Relaxed structures: Pm-3m Cu3Au(110) on Pm-3m TiTc(110)

2 cells of Cu3Au(110) on 3 of TiTc(110), with [1-10] along [1-11]; the film is strained by +1.5% and +1.5% in the plane and −0.9% along its normal. The learned potential PET-MAD placed the film on the substrate, for up to three pairs of terminations. DFT then relaxed up to 6 Å on each side of the interface, with the rest of the substrate held and the rest of the film rigid, and the same atoms of each slab alone.

The interface (10 Au, 30 Cu, 18 Tc and 18 Ti atoms), relaxed in r2SCAN+rVV10:
76
Lattice="3.088 4.3672 0 -6.1761 4.3672 0 0 0 38.4" pbc="T T F"
Tc -4.63 4.365 7.032
Tc -1.542 4.365 7.032
Tc 1.546 4.365 7.032
Ti 0.002 2.178 7.093
Ti -3.086 6.545 7.093
Ti 0.002 6.545 7.093
Tc -1.541 2.183 9.161
Ti -6.172 4.366 9.18
Ti -3.084 4.366 9.18
Ti 0.004 4.366 9.18
Tc -4.629 6.55 9.161
Tc -1.541 6.55 9.161
Ti -0.002 2.183 11.34
Tc -4.632 4.367 11.336
Tc -1.544 4.367 11.336
Tc 1.544 4.367 11.336
Ti -3.09 6.55 11.34
Ti -0.002 6.55 11.34
Ti -0.003 0.003 13.498
Tc -1.544 2.182 13.509
Tc 1.542 2.185 13.515
Ti -3.091 4.373 13.492
Ti 0.001 4.361 13.498
Tc -1.549 6.554 13.509
Ti -0.011 6.548 15.633
Ti 0.01 2.166 15.678
Tc -4.639 4.382 15.713
Tc -1.537 4.361 15.676
Tc 1.545 4.364 15.714
Ti -3.097 6.581 15.666
Ti -3.008 4.437 17.721
Ti -0.053 4.321 17.785
Tc -1.674 2.148 17.868
Tc 1.559 2.208 17.935
Ti 3.081 4.364 17.862
Tc -1.44 6.562 17.903
Cu 1.345 4.243 19.912
Cu -2.899 6.716 19.916
Au -4.274 4.395 19.994
Au -0.313 2.192 20.064
Cu -1.556 4.527 20.172
Cu 0.044 6.436 20.212
Cu -0.015 0.022 21.612
Cu -4.557 6.545 21.636
Au 0.572 4.525 22.399
Au -2.017 6.437 22.363
Cu -3.708 4.346 22.544
Cu -0.847 2.255 22.57
Cu -3.037 2.225 23.893
Cu -6.147 4.369 23.946
Cu -1.517 4.401 23.881
Cu -4.535 6.669 23.961
Au -0.72 2.234 25.148
Au -3.808 4.418 25.148
Cu 0.824 4.418 25.148
Cu -2.264 6.601 25.148
Cu -3.036 2.234 26.453
Cu -6.124 4.418 26.453
Cu -1.492 4.418 26.453
Cu -4.58 6.601 26.453
Au 0.825 4.418 27.738
Au -2.263 6.601 27.738
Cu -0.72 2.234 27.762
Cu -3.809 4.418 27.762
Cu -3.022 2.254 28.989
Cu -6.11 4.438 28.989
Cu -1.505 4.398 28.988
Cu -4.593 6.582 28.988
Au -0.717 2.236 30.43
Au -3.805 4.419 30.43
Cu 0.827 4.42 30.379
Cu -2.261 6.604 30.379
Cu -1.424 4.512 31.418
Cu -0.009 6.513 31.419
Cu -4.512 6.695 31.418
Cu -3.097 8.697 31.419

The strained slab of Pm-3m Cu3Au(110) alone (10 Au and 30 Cu atoms), relaxed in r2SCAN+rVV10:
40
Lattice="3.088 4.3672 0 -6.1761 4.3672 0 0 0 25.6" pbc="T T F"
Au -0.729 2.243 7.073
Au -3.817 4.427 7.073
Cu 0.815 4.427 7.11
Cu -2.273 6.611 7.11
Cu 0.032 0.045 8.293
Cu -3.056 2.228 8.293
Cu 1.598 2.259 8.293
Cu -1.49 4.442 8.293
Cu -0.729 2.244 9.636
Cu -3.818 4.427 9.636
Au 0.815 4.427 9.65
Au -2.273 6.611 9.65
Cu 0.05 0.071 10.921
Cu 1.579 2.232 10.921
Cu -3.038 2.255 10.921
Cu -1.509 4.416 10.921
Au -0.73 2.244 12.241
Au -3.818 4.427 12.241
Cu 0.814 4.427 12.241
Cu -2.274 6.611 12.241
Cu 0.042 0.06 13.546
Cu -3.046 2.244 13.546
Cu 1.586 2.243 13.546
Cu -1.502 4.427 13.546
Au 0.816 4.427 14.83
Au -2.272 6.611 14.83
Cu -0.73 2.244 14.854
Cu -3.818 4.427 14.854
Cu 0.057 0.08 16.082
Cu -3.031 2.263 16.082
Cu -1.514 4.408 16.081
Cu -4.602 6.591 16.081
Au -0.727 2.245 17.522
Au -3.815 4.429 17.522
Cu 0.817 4.43 17.471
Cu -2.271 6.613 17.471
Cu -1.434 4.521 18.51
Cu -0.019 6.522 18.511
Cu -4.522 6.705 18.51
Cu -3.107 8.706 18.511

The interface (10 Au, 30 Cu, 18 Tc and 18 Ti atoms), relaxed in r2SCAN+rVV10:
76
Lattice="3.088 4.3672 0 -6.1761 4.3672 0 0 0 38.4" pbc="T T F"
Ti 0.002 2.178 7.117
Tc -4.63 4.365 7.056
Tc -1.542 4.365 7.056
Tc 1.546 4.365 7.056
Ti -3.086 6.545 7.117
Ti 0.002 6.545 7.117
Tc -1.541 2.183 9.184
Ti -6.172 4.366 9.204
Ti -3.084 4.366 9.204
Ti 0.004 4.366 9.204
Tc -4.629 6.55 9.184
Tc -1.541 6.55 9.184
Ti -0.002 2.183 11.364
Tc -4.632 4.367 11.361
Tc -1.544 4.367 11.361
Tc 1.544 4.367 11.361
Ti -3.09 6.55 11.364
Ti -0.002 6.55 11.364
Ti -0.011 0.014 13.522
Tc -1.546 2.182 13.545
Tc 1.534 2.187 13.535
Ti -3.081 4.348 13.523
Ti -0.002 4.365 13.525
Tc -1.538 6.542 13.536
Ti -3.089 6.546 15.596
Ti -0.01 2.245 15.697
Tc -4.634 4.363 15.708
Ti 0.006 6.48 15.699
Tc -1.548 4.336 15.766
Tc 1.544 4.389 15.764
Ti 0.113 0.254 17.776
Ti -3.206 4.101 17.781
Tc -1.886 6.35 17.916
Tc -4.295 6.738 17.912
Tc -1.547 2.176 18.046
Ti -0.002 4.358 17.968
Cu 0.471 2.222 19.85
Cu 1.975 4.297 19.882
Cu -1.975 4.404 19.887
Cu -0.471 6.477 19.851
Au -4.636 4.345 20.635
Cu -3.094 6.53 20.628
Cu 0.001 4.345 21.177
Au -1.544 2.161 21.251
Cu 0.863 2.108 22.322
Cu 2.401 4.305 22.348
Cu -2.413 4.372 22.348
Cu -0.871 6.566 22.322
Cu -4.638 4.336 23.557
Au -3.094 6.52 23.618
Cu -1.554 2.148 23.722
Au -0.009 4.332 23.671
Cu 0.764 2.15 24.948
Cu -2.324 4.334 24.948
Cu 2.308 4.334 24.948
Cu -0.78 6.517 24.948
Au -1.552 2.15 26.253
Au -4.64 4.334 26.253
Cu -0.008 4.334 26.253
Cu -3.096 6.517 26.253
Cu 0.762 2.146 27.552
Cu -2.327 4.33 27.552
Cu 2.313 4.338 27.553
Cu -0.775 6.522 27.553
Cu -1.555 2.153 28.837
Cu -4.643 4.337 28.837
Au -0.006 4.333 28.816
Au -3.094 6.517 28.816
Cu 0.77 2.155 30.184
Cu -2.318 4.338 30.184
Cu 2.309 4.33 30.184
Cu -0.779 6.514 30.184
Au -1.549 2.151 31.406
Au -4.637 4.334 31.406
Cu -0.005 4.336 31.352
Cu -3.093 6.52 31.352

The strained slab of Pm-3m Cu3Au(110) alone (10 Au and 30 Cu atoms), relaxed in r2SCAN+rVV10:
40
Lattice="3.088 4.3672 0 -6.1761 4.3672 0 0 0 25.6" pbc="T T F"
Cu 0.832 2.197 7.052
Cu 2.246 4.197 7.051
Cu -2.256 4.38 7.052
Cu -0.842 6.381 7.051
Au -1.549 2.105 8.063
Au -4.637 4.288 8.063
Cu -0.005 4.288 8.107
Cu -3.093 6.472 8.107
Cu 0.759 2.094 9.48
Cu -2.329 4.277 9.48
Cu 2.316 4.296 9.48
Cu -0.772 6.479 9.479
Cu -1.551 2.102 10.732
Cu -4.639 4.286 10.733
Au -0.007 4.286 10.752
Au -3.095 6.469 10.752
Cu 0.764 2.101 12.052
Cu -2.324 4.285 12.052
Cu 2.308 4.285 12.052
Cu -0.78 6.468 12.052
Au -1.552 2.101 13.357
Au -4.64 4.285 13.357
Cu -0.008 4.285 13.357
Cu -3.096 6.468 13.357
Cu 0.762 2.097 14.656
Cu -2.326 4.281 14.656
Cu 2.313 4.289 14.657
Cu -0.775 6.473 14.657
Cu -1.555 2.105 15.941
Cu -4.643 4.288 15.941
Au -0.006 4.285 15.92
Au -3.094 6.468 15.92
Cu 0.77 2.106 17.288
Cu -2.318 4.29 17.288
Cu 2.309 4.282 17.288
Cu -0.779 6.465 17.288
Au -1.548 2.102 18.511
Au -4.636 4.285 18.511
Cu -0.005 4.288 18.457
Cu -3.093 6.471 18.457
